Relaxed crystal structures

CsRhGe (P4/nmm), relaxed in r2SCAN:
{"group": "P4/nmm", "origin": 2, "cell": {"a": 4.194, "c": 12.709}, "sites": [["Cs", "2c", 0.25, 0.25, 0.2632], ["Rh", "2a", 0.75, 0.25, 0], ["Ge", "2c", 0.25, 0.25, 0.9028]]}

RbIrGe (P4/nmm), relaxed in r2SCAN:
{"group": "P4/nmm", "origin": 2, "cell": {"a": 4.169, "c": 11.376}, "sites": [["Rb", "2c", 0.25, 0.25, 0.2737], ["Ir", "2a", 0.75, 0.25, 0], ["Ge", "2c", 0.25, 0.25, 0.8864]]}

RbRhGe (P4/nmm), relaxed in r2SCAN:
{"group": "P4/nmm", "origin": 2, "cell": {"a": 4.187, "c": 11.283}, "sites": [["Rb", "2c", 0.25, 0.25, 0.2766], ["Rh", "2a", 0.75, 0.25, 0], ["Ge", "2c", 0.25, 0.25, 0.8904]]}
